Relaxed structures: amorphous Ta63Hf24Si13 oxide

A learned potential made each cell by melting and quenching, and DFT then relaxed it at 0 K.

A cell of the glass, with its volume free (Hf7O67Si4Ta18), relaxed in r2SCAN+rVV10:
96
Lattice="10.9764 0 0 0 10.9764 0 0 0 10.9764" pbc="T T T"
O 2.357 7.334 0.046
O 1.615 4.844 0.09
O 5.19 8.237 0.158
O 8.034 4.08 0.432
O 8.509 1.136 0.633
O 6.683 10.384 0.617
Ta 3.438 4.279 0.725
Ta 7.835 6.164 0.839
O 8.405 8.055 0.948
Hf 10.625 1.336 1.148
Ta 8.504 9.893 1.234
Hf 4.673 9.84 1.425
O 6.262 6.05 1.548
O 10.319 10.37 1.464
O 0.045 6.777 1.585
O 4.469 3.149 1.819
Ta 7.863 2.771 1.904
O 3.322 5.693 2.067
O 6.519 1.527 2.323
O 1.081 2.042 2.275
O 4.187 0.523 2.39
O 3.165 8.778 2.358
O 9.509 2.386 2.592
Si 4.979 1.87 2.696
O 8.777 5.919 2.717
O 5.735 8.639 2.68
O 7.176 3.97 3.123
O 8.12 9.902 3.083
O 0.355 4.483 3.213
Ta 3.074 7.158 3.189
Ta 10.612 6.261 3.341
Si 0.99 3.028 3.551
O 2.539 3.26 3.948
O 1.41 6.979 3.953
Ta 6.879 8.844 4.063
O 4.98 2.37 4.239
O 9.927 7.933 4.246
Hf 7.829 5.081 4.635
O 6.896 7.011 4.672
O 4.228 7.07 4.673
O 0.293 2.334 4.858
Si 3.666 2.856 5.017
O 5.796 9.979 5.034
O 10.028 10.669 4.951
O 9.733 5.411 5.221
O 7.784 3.213 5.541
Ta 9.795 8.934 5.831
O 3.887 4.212 5.87
O 1.463 10.693 5.894
O 3.276 1.689 6.034
O 7.962 9.143 6.007
Ta 10.842 0.965 6.069
O 6.47 5.172 6.231
Ta 5.296 6.548 6.181
O 1.442 5.126 6.435
O 9.381 1.768 6.971
Si 2.901 4.822 7.04
O 10.232 7.492 6.965
Hf 6.27 10.038 7.008
Ta 2.726 0.272 7.176
Hf 10.644 5.534 7.185
O 4.321 10.276 7.215
Ta 7.73 2.726 7.295
O 6.005 7.883 7.302
O 3.857 6.107 7.353
O 10.278 10.185 7.453
O 7.053 0.782 7.698
O 1.001 1.441 7.669
O 5.812 3.074 7.933
O 8.694 4.432 7.916
O 2.819 3.827 8.324
O 1.784 9.935 8.499
O 10.961 3.88 8.555
O 3.272 1.394 8.742
O 0.712 6.327 8.821
O 3.978 8.051 8.881
O 6.553 9.647 9.081
O 8.231 2.376 9.348
Hf 1.347 2.563 9.34
Ta 4.532 2.769 9.264
Ta 10.787 10.149 9.282
Ta 5.839 7.923 9.493
Ta 9.364 3.912 9.756
Hf 7.288 0.558 9.909
Ta 2.618 8.814 9.877
O 7.085 6.59 9.961
O 9.018 10.202 10.002
O 0.503 0.694 10.201
O 0.424 8.61 10.158
O 5.637 1.654 10.272
O 4.647 4.493 10.3
O 9.702 5.684 10.482
Ta 0.671 6.433 10.682
O 2.85 2.687 10.764
O 10.66 2.923 10.767
O 3.331 10.15 10.883

A cell of the glass, with its volume free (Hf7O72Si4Ta20), relaxed in r2SCAN+rVV10:
103
Lattice="11.632 0 0 0 11.632 0 0 0 11.632" pbc="T T T"
O 7.196 9.833 0.03
Ta 11.245 0.431 0.074
O 6.263 6.562 0.1
O 9.838 8.392 0.218
O 7.873 2.104 0.323
O 11.148 4.437 0.348
Hf 7.674 7.893 0.484
O 0.688 7.858 0.684
Hf 2.731 10.88 0.803
Ta 6.143 11.112 0.795
O 3.47 7.444 0.962
O 4.634 10.173 1.434
O 9.922 0.577 1.459
O 0.907 11.487 1.478
Ta 1.69 6.425 1.686
O 1.614 4.486 1.812
O 3.116 0.946 2.045
Ta 8.553 1.692 2.058
O 9.245 3.429 2.108
O 8.584 7.02 2.065
O 7.035 0.339 2.151
Hf 10.445 8.052 2.17
O 6.253 8.394 2.307
Hf 11.021 4.203 2.431
O 11.501 6.277 2.433
O 0.1 2.358 2.526
O 8.833 9.464 2.508
Ta 4.212 8.181 2.611
O 2.585 9.596 2.619
Ta 1.554 1.245 2.994
O 4.908 6.351 3.107
O 2.546 7.105 3.196
O 0.031 9.169 3.226
Ta 7.746 8.419 3.561
Si 1.384 9.808 3.75
O 8.361 1.734 3.998
O 1.188 11.403 4.086
O 10.24 4.867 4.206
O 2.032 2.496 4.313
O 6.382 3.604 4.27
O 9.558 7.702 4.291
O 7.262 6.479 4.423
O 4.503 8.876 4.388
Ta 5.417 5.239 4.495
O 3.816 4.274 4.833
Ta 9.067 6.019 5.009
O 7.34 9.581 4.978
O 1.923 9.272 5.186
Ta 7.367 2.408 5.499
Si 2.98 3.044 5.49
O 6.674 0.539 5.812
O 8.14 4.396 5.888
O 3.87 1.807 5.982
Ta 3.618 9.294 6.012
O 5.181 6.062 6.151
O 3.944 11.001 6.627
O 2.038 3.52 6.729
O 9.544 6.331 6.838
Ta 7.312 10.261 6.819
O 8.811 2.329 6.884
O 6.091 2.661 6.939
O 5.577 8.803 6.945
O 11.084 4.212 7.09
O 3.226 7.805 7.103
Ta 5.139 0.979 7.176
O 8.862 11.132 7.342
Ta 9.309 4.163 7.45
O 8.049 8.584 7.529
O 11.255 1.535 7.734
Ta 5.013 7.182 7.674
Ta 0.774 2.936 8.032
O 6.148 11.095 8.014
Hf 9.389 1.04 8.512
O 6.283 6.139 8.547
Ta 9.082 7.436 8.58
O 4.508 1.487 8.889
O 1.991 1.806 8.917
O 8.648 5.347 8.856
O 10.278 8.835 9.022
O 9.73 3.207 9.203
O 7.63 1.459 9.357
O 4.17 7.247 9.468
O 0.582 4.092 9.605
O 1.255 7.879 9.66
Si 3.267 1.656 9.926
O 10.601 6.518 9.9
O 8.015 7.471 10.103
O 10.086 0.396 10.245
Hf 6.91 5.392 10.32
O 6.279 3.513 10.413
Ta 10.163 4.744 10.397
Ta 11.351 8.545 10.603
Si 6.88 2.034 10.652
Ta 2.832 7.624 10.665
O 3.246 3.024 10.811
O 3.059 0.396 10.89
O 0.24 10.305 10.969
O 2.991 9.404 11.062
O 5.818 0.864 11.203
O 0.544 1.988 11.417
Hf 1.563 3.831 11.411
O 8.628 5.013 11.372
O 2.114 5.838 11.364

A cell of the glass, with its volume free (Hf7O67Si4Ta18), relaxed in r2SCAN+rVV10:
96
Lattice="11.073 0 0 0 11.073 0 0 0 11.073" pbc="T T T"
O 9.766 10.111 0
O 1.623 2.256 0.072
O 9.905 3.842 0.075
O 1.207 5.757 0.059
Hf 7.835 6.703 0.052
O 7.178 4.837 0.17
O 9.784 6.952 0.241
Si 0.305 7.121 0.251
Ta 5.213 1.049 0.395
O 3.581 8.465 0.383
O 10.319 1.494 0.653
Hf 5.018 4.817 0.671
O 1.147 10.644 0.658
O 3.573 0.032 1.015
Si 10.663 10.989 0.986
O 7.825 9.895 1.628
O 8.17 2.69 1.656
O 0.762 7.613 1.776
O 3.772 3.95 1.896
Ta 9.908 3.319 1.99
O 7.24 7.106 1.963
Ta 3.766 9.376 2.043
O 5.386 1.701 2.118
O 10.609 5.144 2.263
O 5.907 4.913 2.639
O 10.509 10.844 2.601
O 4.424 7.507 2.672
O 5.387 9.955 2.68
O 0.202 2.373 2.858
Ta 0.358 6.479 3.232
Ta 5.961 6.759 3.337
Ta 7.278 9.819 3.35
Hf 4.921 3.227 3.351
O 2.619 9.501 3.538
O 9.039 3.875 3.678
O 1.799 5.391 3.795
O 7.182 0.471 4.049
Ta 0.175 0.813 4.044
O 9.803 7.097 4.098
O 1.988 1.077 4.268
O 6.667 8.255 4.313
O 8.924 9.583 4.442
O 6.599 2.998 4.683
O 3.419 3.395 4.727
O 0.953 7.793 4.748
O 4.772 1.259 4.764
Si 6.382 1.454 5.058
O 10.132 1.839 5.096
O 5.362 5.99 5.123
O 0.332 10.177 5.203
Ta 10.217 8.573 5.257
Ta 1.934 4.411 5.449
Ta 2.297 9.179 5.43
Ta 9.399 3.708 5.457
O 11.037 4.617 5.603
Ta 3.145 1.555 5.841
O 3.689 8.049 5.842
O 8.364 5.227 6.221
O 2.908 10.779 6.288
O 1.684 2.723 6.372
O 2.857 5.592 6.48
O 6.76 0.976 6.553
Ta 4.642 6.49 6.778
O 9.424 7.958 6.878
O 8.87 2.671 6.96
O 1.309 8.668 7.172
O 6.382 7.315 7.278
O 4.081 2.166 7.382
Ta 8.117 6.649 7.385
O 5.009 4.971 7.87
Ta 7.886 1.488 8.008
O 4.041 7.851 8.471
O 8.107 10.829 8.688
O 6.672 2.697 8.801
O 2.019 6.349 8.793
Ta 2.075 8.286 8.803
Hf 4.697 3.252 8.882
O 8.338 6.065 9.074
O 0.742 0.924 9.239
O 0.945 3.963 9.204
O 9.217 2.181 9.395
O 2.729 10.007 9.401
Si 1.933 5.115 9.824
O 3.945 1.438 9.986
Ta 0.04 2.517 10.098
O 3.445 4.501 10.116
Hf 5.08 8.385 10.13
O 7.209 8.374 10.122
O 0.765 8.187 10.18
Ta 2.216 0.506 10.456
Hf 7.849 10.237 10.621
Hf 7.875 3.016 10.808
O 5.639 10.256 10.795
O 5.542 3.038 10.916
O 5.456 6.632 10.915
O 7.131 1.076 10.962

A cell of the glass, with its volume free (Hf7O67Si4Ta18), relaxed in r2SCAN+rVV10:
96
Lattice="11.0133 0 0 0 11.0133 0 0 0 11.0133" pbc="T T T"
Ta 0.304 0.842 0.195
O 0.834 5.635 0.229
O 5.054 5.771 0.167
O 4.805 8.347 0.359
O 5.549 2.701 0.548
O 0.89 2.648 0.71
O 3.683 0.073 1.146
O 7.805 1.435 1.171
Ta 1.603 4.26 1.232
Ta 8.288 6.073 1.436
O 9.684 7.837 1.434
O 7.553 4.326 1.54
O 3.515 4.016 1.739
O 7.042 7.444 1.679
O 0.642 0.334 1.95
O 5.852 9.942 2.048
Ta 6.68 2.586 2.107
Si 6.753 8.724 2.702
O 4.996 1.627 2.824
O 0.853 4.749 2.849
O 9.318 5.861 2.981
O 1.03 8.37 3.037
O 8.167 9.497 3.03
Ta 4.21 10.778 3.009
O 3.728 8.915 3.052
O 10.423 2.451 3.419
Hf 10.122 8.633 3.355
O 2.195 2.35 3.507
O 6.002 3.845 3.65
Ta 0.749 1.15 3.744
O 7.525 1.755 3.712
Hf 3.924 3.295 3.826
O 10.244 10.609 3.928
O 2.492 10.845 3.934
Hf 10.248 4.357 4.023
O 6.185 7.974 3.99
Ta 2.319 8.775 4.357
Hf 8.382 0.082 4.596
O 5.208 10.532 4.722
O 3.484 4.909 4.884
O 8.508 3.893 5.054
O 10.124 7.731 5.106
Ta 6.855 3.051 5.266
O 4.782 2.349 5.414
O 1.772 7.098 5.383
O 7.708 9.547 5.547
O 0.556 1.413 5.616
O 1.099 9.569 5.619
O 0.102 4.649 5.748
O 3.826 8.293 5.682
Hf 5.905 8.354 5.9
O 7.066 1.305 6.098
Ta 3.454 6.279 6.164
O 9.37 0.241 6.417
Hf 5.137 0.529 6.381
O 5.295 6.475 6.448
Ta 0.299 8.068 6.592
Si 10.62 1.173 6.909
O 6.455 3.878 6.942
O 3.285 0.369 7.154
O 7.473 7.688 7.214
O 6.007 9.974 7.334
O 10.06 2.631 7.405
Ta 10.41 4.523 7.489
Hf 8.204 9.703 7.543
O 10.022 8.876 7.638
O 0.37 6.429 7.697
O 2.794 5.688 7.789
O 8.858 5.487 7.901
O 1.76 8.809 7.936
O 0.503 0.412 8
Ta 2.188 10.542 8.401
Si 6.332 3.722 8.53
Ta 7.577 6.698 8.826
O 8.532 0.041 8.944
O 0.54 4.345 8.95
O 7.264 2.496 9.036
O 4.817 3.45 9.051
O 5.759 7.323 9.21
O 6.812 5.003 9.358
Ta 1.501 6.028 9.372
O 8.271 8.477 9.498
O 3.825 10.113 9.466
O 0.357 7.605 9.908
O 3.078 7.007 9.959
O 1.737 0.343 10.168
Ta 7.953 1.225 10.199
Si 4.63 7.126 10.345
O 2.66 4.333 10.356
O 6.387 0.046 10.465
O 9.77 1.737 10.519
O 8.751 6.363 10.6
Ta 9.866 8.344 10.619
Ta 4.429 4.059 10.854
O 10.304 10.116 10.932
Ta 4.838 10.185 11.003

A cell of the glass, with its volume free (Hf7O67Si4Ta18), relaxed in r2SCAN+rVV10:
96
Lattice="10.7468 0 0 0 10.7468 0 0 0 10.7468" pbc="T T T"
O 6.986 7.765 0.01
O 2.801 4.841 0.173
O 4.232 2.284 0.271
O 3.294 7.789 0.293
Hf 2.058 1.162 0.51
O 9.899 7.992 0.481
Ta 9.21 0.821 0.633
Ta 5.453 0.821 0.708
O 5.146 9.647 0.676
O 0.027 4.794 0.871
O 8.09 5.283 1.05
O 9.492 2.619 1.13
O 1.677 9.774 1.175
O 5.073 4.966 1.447
O 7.25 0.922 1.459
Ta 3.418 6.155 1.457
O 1.507 6.922 1.674
O 3.669 0.422 1.823
O 5.001 7.391 1.763
Ta 0.472 8.424 1.834
Hf 3.593 9.163 2.001
Ta 9.279 4.25 2.146
O 9.573 10.243 2.116
O 1.933 2.236 2.18
Hf 6.725 6.213 2.265
O 5.376 2.01 2.538
O 7.45 8.067 2.848
O 8.287 2.867 3.124
O 3.26 6.253 3.345
Hf 3.44 1.872 3.361
O 10.73 4.382 3.391
O 10.203 8.075 3.397
O 8.107 5.319 3.545
O 2.008 8.858 3.461
Ta 6.939 1.745 3.608
Ta 8.655 9.178 3.628
O 4.714 9.453 3.658
O 7.675 0.092 4.05
O 3.832 3.716 3.954
O 5.813 5.907 4.179
O 2.73 0.386 4.56
O 10.401 1.928 4.848
Ta 4.116 5.335 4.792
Si 1.957 9.695 4.834
O 5.239 1.188 4.919
O 6.825 2.947 5.163
Ta 0.058 3.758 5.153
Ta 4.703 10.101 5.399
O 1.723 4.789 5.452
O 8.578 8.819 5.512
O 0.514 9.94 5.46
Hf 7.358 5.023 5.555
O 9.369 4.62 5.809
O 3.051 9.165 5.993
O 6.074 9.072 6.069
O 3.355 2.523 6.185
O 5.306 4.444 6.224
O 3.466 6.32 6.34
Hf 0.07 0.843 6.475
O 7.318 6.766 6.513
Ta 5.311 2.521 6.553
Si 7.454 8.355 6.593
Si 2.049 5.682 6.775
O 0.718 2.819 6.914
O 0.922 6.8 6.999
O 4.388 0.345 7.143
O 9.178 0.429 7.37
O 6.678 1.51 7.387
O 7.572 4.166 7.548
O 1.802 0.714 7.679
Ta 2.418 2.617 7.853
O 2.13 4.645 8.056
O 7.583 8.999 8.121
Ta 3.22 10.024 8.267
O 4.363 3.022 8.377
Si 0.732 7.595 8.401
O 10.04 8.282 8.46
O 1.847 8.743 8.525
Ta 7.705 0.445 8.598
O 4.663 8.809 8.712
O 10.117 4.026 9.138
Ta 8.22 4.373 9.214
O 8.402 6.239 9.232
O 8.504 1.77 9.649
O 0.895 6.468 9.561
O 6.08 0.599 9.721
O 4.947 6.102 9.733
O 1.786 2.729 9.765
Ta 8.661 8.099 9.799
O 3.225 0.173 9.852
O 6.693 3.723 10.15
Ta 0.936 4.633 10.054
Hf 4.782 4.058 10.242
O 8.496 10.073 10.174
Ta 5.136 7.874 10.274
O 0.19 0.695 10.721
